Relaxed point defects in KSr7Te3As3 (R3)

Each is one defect in a periodic cell, named by the atoms that it adds and removes. Nearby atoms may have rearranged, and its site needn't be the most stable one. Unless it was free, the lattice is the bulk crystal's, which may come from another functional.

One Te vacancy (As15K5Sr35Te14), relaxed in r2SCAN+rVV10:
69
Lattice="6.7917 -11.7635 0 -13.5834 0 0 13.5834 -7.8424 -14.2165" pbc="T T T"
Te 7.678 -14.227 -13.574
Te 4.212 -11.283 -13.562
Te 8.512 -9.755 -13.536
Sr 0.052 -7.837 -13.331
Sr 10.411 -16.563 -13.189
Sr 14.406 -12.469 -13.194
Sr 16.036 -18.064 -13.074
As 12.757 -18.265 -11.993
As 16.257 -15.142 -11.99
As 11.776 -13.647 -11.989
Sr 5.748 -16.161 -11.763
Sr 11.154 -10.388 -11.729
Sr 3.519 -8.627 -11.748
K 6.79 -11.766 -11.471
Te 8.509 -17.614 -10.732
Te 0.857 -10.292 -10.736
Sr 13.587 -15.684 -10.44
Sr 9.161 -14.066 -10.345
Sr 3.605 -12.656 -10.335
Sr 7.583 -8.574 -10.319
As 5.97 -14.346 -9.168
As 9.439 -11.158 -9.169
As 4.954 -9.769 -9.157
Sr 3.514 -16.522 -8.957
Sr 12.499 -12.244 -8.919
Sr 4.351 -6.566 -8.905
K -0.199 -7.805 -8.781
Te 11.001 -15.197 -7.881
Te 1.696 -13.702 -7.893
Te 7.661 -6.408 -7.866
Sr 6.784 -11.771 -7.598
Sr 2.317 -10.125 -7.517
Sr 0.827 -4.66 -7.513
Sr -3.239 -8.742 -7.44
As -0.842 -10.42 -6.324
As 2.637 -7.259 -6.328
As -1.839 -5.852 -6.346
Sr 4.345 -14.428 -6.09
Sr 10.303 -12.56 -6.053
Sr 5.702 -8.337 -6.062
K -6.794 -3.924 -5.784
Te 7.658 -14.252 -5.044
Te 4.193 -11.283 -5.05
Te 8.482 -9.787 -5.007
Sr -0.001 -7.838 -4.786
Sr 0.833 -12.478 -4.668
Sr 3.599 -4.811 -4.659
Sr -4.431 -6.236 -4.644
As -1.811 -13.681 -3.482
As 5.957 -6.506 -3.475
As -4.142 -3.348 -3.474
Sr -2.416 -10.485 -3.222
Sr 3.506 -8.636 -3.212
Sr -1.074 -4.406 -3.217
K 6.775 -11.78 -2.944
Te 0.888 -10.334 -2.182
Te -2.56 -7.352 -2.182
Te 1.709 -5.851 -2.186
Sr -6.79 -3.928 -1.92
Sr 3.593 -12.644 -1.813
Sr -5.955 -8.556 -1.816
Sr 2.378 -2.318 -1.824
As -4.116 -11.186 -0.646
As 4.986 -9.761 -0.616
As -0.819 -2.57 -0.644
Sr -9.227 -6.575 -0.372
Sr -3.259 -4.69 -0.353
Sr -7.851 -0.482 -0.368
K 0.045 -7.878 -0.078
